Relaxed structures from a DFT study of these cases:
- bis(ethylcyclopentadienyl)ruthenium adsorbed on a full inhibitor layer of benzenethiol (bound by PhSH → C6H5S* + ½ H2; 5.4 per nm²) on bare Cu(111)
- the reaction [C6H5S]* + Ru(EtCp)2 → EtCp* + [C6H5S]Ru(EtCp) (Ru(EtCp)2 = bis(ethylcyclopentadienyl)ruthenium) at a full inhibitor layer of benzenethiol (bound by PhSH → C6H5S* + ½ H2; 5.4 per nm²) on bare Cu(111)
- the reaction Ru(EtCp)2 → Ru(EtCp)* + EtCp* (Ru(EtCp)2 = bis(ethylcyclopentadienyl)ruthenium) at a full inhibitor layer of benzenethiol (bound by PhSH → C6H5S* + ½ H2; 5.4 per nm²) on bare Cu(111)
- bis(ethylcyclopentadienyl)ruthenium adsorbed on a full inhibitor layer of benzenethiol (bound by PhSH → C6H5S* + ½ H2; 5.4 per nm²), less one molecule per cell, on bare Cu(111)
- the reaction Ru(EtCp)2 → C14H17Ru* + H* (by C-H scission; Ru(EtCp)2 = bis(ethylcyclopentadienyl)ruthenium) at a full inhibitor layer of benzenethiol (bound by PhSH → C6H5S* + ½ H2; 5.4 per nm²), less one molecule per cell, on bare Cu(111)
- the reaction [C6H5S]* + Ru(EtCp)2 → EtCp* + [C6H5S]Ru(EtCp) (Ru(EtCp)2 = bis(ethylcyclopentadienyl)ruthenium) at a full inhibitor layer of benzenethiol (bound by PhSH → C6H5S* + ½ H2; 5.4 per nm²), less one molecule per cell, on bare Cu(111)
- the reaction Ru(EtCp)2 → Ru(EtCp)* + EtCp* (Ru(EtCp)2 = bis(ethylcyclopentadienyl)ruthenium) at a full inhibitor layer of benzenethiol (bound by PhSH → C6H5S* + ½ H2; 5.4 per nm²), less one molecule per cell, on bare Cu(111)

They can include metastable forms and reference structures, such as a clean host or a free molecule. Learned potentials proposed many of the starting structures, and made any amorphous part.

A slab (C43Cu108H39S6), relaxed in r2SCAN+rVV10 with the first 54 atoms held:
196
Lattice="13.0813 0 0 -6.5407 11.3288 0 0 0 32.5" pbc="T T F"
Cu 2.907 0 6
Cu 7.267 0 6
Cu 11.628 0 6
Cu 0.727 1.259 6
Cu 5.087 1.259 6
Cu 9.448 1.259 6
Cu -1.454 2.518 6
Cu 2.907 2.518 6
Cu 7.267 2.518 6
Cu 0.727 3.776 6
Cu 5.087 3.776 6
Cu 9.448 3.776 6
Cu -1.454 5.035 6
Cu 2.907 5.035 6
Cu 7.267 5.035 6
Cu -3.634 6.294 6
Cu 0.727 6.294 6
Cu 5.087 6.294 6
Cu -1.454 7.553 6
Cu 2.907 7.553 6
Cu 7.267 7.553 6
Cu -3.634 8.811 6
Cu 0.727 8.811 6
Cu 5.087 8.811 6
Cu -5.814 10.07 6
Cu -1.453 10.07 6
Cu 2.907 10.07 6
Cu 1.454 0 8.056
Cu 5.814 0 8.056
Cu 10.174 0 8.056
Cu -0.727 1.259 8.056
Cu 3.634 1.259 8.056
Cu 7.994 1.259 8.056
Cu 1.454 2.518 8.056
Cu 5.814 2.518 8.056
Cu 10.174 2.518 8.056
Cu -0.727 3.776 8.056
Cu 3.634 3.776 8.056
Cu 7.994 3.776 8.056
Cu -2.907 5.035 8.056
Cu 1.454 5.035 8.056
Cu 5.814 5.035 8.056
Cu -0.727 6.294 8.056
Cu 3.634 6.294 8.056
Cu 7.994 6.294 8.056
Cu -2.907 7.553 8.056
Cu 1.454 7.553 8.056
Cu 5.814 7.553 8.056
Cu -5.087 8.811 8.056
Cu -0.727 8.811 8.056
Cu 3.634 8.811 8.056
Cu -2.907 10.07 8.056
Cu 1.454 10.07 8.056
Cu 5.814 10.07 8.056
Cu 4.361 0.005 10.094
Cu 2.175 1.255 10.082
Cu 6.522 1.253 10.138
Cu 10.883 1.251 10.109
Cu -0.006 2.508 10.094
Cu 4.35 2.524 10.1
Cu 8.709 2.499 10.118
Cu 2.181 3.761 10.13
Cu 6.547 3.769 10.111
Cu 10.894 3.752 10.122
Cu 0.001 5.021 10.086
Cu 4.358 5.026 10.11
Cu 8.718 5.032 10.127
Cu -2.195 6.267 10.122
Cu 2.183 6.285 10.118
Cu 6.524 6.279 10.133
Cu -4.336 7.542 10.138
Cu -0.013 7.532 10.119
Cu 4.343 7.539 10.08
Cu -2.2 8.783 10.099
Cu 2.176 8.811 10.11
Cu 6.538 8.789 10.065
Cu -4.357 10.042 10.094
Cu -0.007 10.051 10.087
Cu 4.342 10.07 10.114
Cu 2.162 11.322 10.114
Cu 6.513 11.316 10.074
Cu 0.73 1.199 12.086
Cu 5.116 3.793 12.123
Cu 9.515 3.756 12.14
Cu -1.466 5.002 12.119
Cu 0.766 6.293 12.123
Cu -1.48 7.546 12.139
Cu 2.919 7.615 12.141
Cu 7.264 7.568 12.105
Cu 0.677 8.737 12.122
Cu 5.128 8.809 12.081
Cu -1.495 10.064 12.074
Cu 7.242 10.058 12.071
Cu -3.672 11.313 12.086
Cu 7.196 0.015 12.153
Cu 5.041 1.226 12.192
Cu 9.419 1.225 12.172
Cu 2.849 2.434 12.183
Cu -1.394 2.494 12.158
Cu 7.235 2.454 12.166
Cu 0.756 3.686 12.154
Cu 2.913 4.947 12.153
Cu 7.231 5.096 12.166
Cu 5.097 6.325 12.191
Cu 9.433 6.304 12.232
Cu -3.674 8.881 12.234
Cu 2.977 10.066 12.169
Cu 5.122 11.294 12.175
S 8.069 3.738 13.833
S 1.394 9.999 13.81
S 4.313 2.497 13.946
S 0.085 4.944 13.868
S 3.582 6.282 13.907
S 10.962 1.16 13.96
C -1.888 7.833 14.218
C -2.739 6.683 14.303
H 7.045 9.42 14.33
H -0.824 7.839 14.426
C -2.738 8.982 14.367
H -2.4 5.672 14.458
C -4.069 7.13 14.479
H -2.392 9.988 14.547
H 2.127 0.034 14.564
C -4.072 8.557 14.559
H 8.191 6.478 14.725
H 6.306 6.646 14.733
H 4.415 9.606 14.661
H 5.613 0.016 14.797
C -5.208 9.399 15.059
H 1.151 2.626 15.24
C -4.818 10.82 15.43
C 11.292 0.25 15.462
C 4.48 1.682 15.521
H 10.479 3.887 15.47
C 4.373 6.187 15.496
C 4.661 10.191 15.544
C 8.348 3.607 15.582
C 0.264 4.553 15.587
C 5.739 6.421 15.629
H 1.295 7.764 15.608
C 1.518 9.902 15.575
C 5.138 0.465 15.663
H 0.849 0.041 15.781
H 8.346 0.693 15.811
H 7.443 8.899 15.934
C 0.822 3.34 15.988
H 6.267 3.294 15.985
C 9.625 3.75 16.123
H -0.623 6.41 16.235
C 1.417 8.662 16.204
H -4.059 10.833 16.215
C 1.727 11.066 16.315
C 7.254 3.378 16.415
H 11.661 2.066 16.527
H 3.502 3.298 16.538
C -0.169 5.477 16.547
H 2.536 5.723 16.519
C 11.593 0.993 16.601
C 3.962 2.325 16.645
C 3.599 5.91 16.624
H 4.751 8.492 16.834
C 4.858 9.565 16.766
C 6.333 6.381 16.882
C -1.35 11.177 16.906
H 7.401 6.55 16.978
H -0.866 10.212 17.001
C 0.941 3.057 17.343
C 9.792 3.683 17.501
H 1.352 2.101 17.642
C 1.512 8.596 17.589
C 1.828 10.983 17.695
C 11.817 0.356 17.813
C 7.437 3.282 17.786
C 4.055 1.721 17.891
H 10.784 3.804 17.92
C -0.02 5.19 17.897
C 4.201 5.879 17.876
C 5.176 10.302 17.901
C 4.647 0.468 18.024
C 5.565 6.115 18.011
H 1.445 7.632 18.079
H 8.534 0.56 18.265
C 8.705 3.445 18.335
C 0.535 3.978 18.301
C 1.715 9.752 18.335
H 6.578 3.095 18.419
H -0.36 5.91 18.633
H 12.059 0.951 18.688
H 3.593 5.665 18.749
H 3.653 2.233 18.759
H 5.33 9.796 18.847
H 6.032 6.081 18.988
H -1.838 11.316 18.993
H 8.848 3.383 19.407
H 0.636 3.749 19.356
H 1.798 9.693 19.414

A molecule (C13H14RuS), relaxed in r2SCAN+rVV10:
29
C13H14RuS
S 2.281 -0.428 0.435
C 1.902 -0.123 -1.25
C 2.381 1.008 -1.959
C 1.905 1.291 -3.217
C 0.905 0.498 -3.811
C 0.408 -0.593 -3.14
C 0.893 -0.925 -1.859
H 3.124 1.639 -1.489
H 2.292 2.151 -3.751
H 0.536 0.746 -4.798
H -0.346 -1.225 -3.596
H 0.668 -1.902 -1.432
Ru 0.043 -0.125 0.123
C -1.836 -0.651 0.993
C -1.096 0.196 1.895
C -0.696 -0.109 3.302
C -0.312 -1.565 3.536
C -0.87 1.428 1.192
C -1.49 1.341 -0.107
C -2.108 0.065 -0.212
H -2.135 -1.669 1.192
H 0.14 0.542 3.57
H -1.525 0.162 3.969
H 0.506 -1.853 2.874
H -1.152 -2.236 3.345
H 0.004 -1.721 4.568
H -0.328 2.279 1.577
H -1.471 2.103 -0.871
H -2.622 -0.324 -1.077
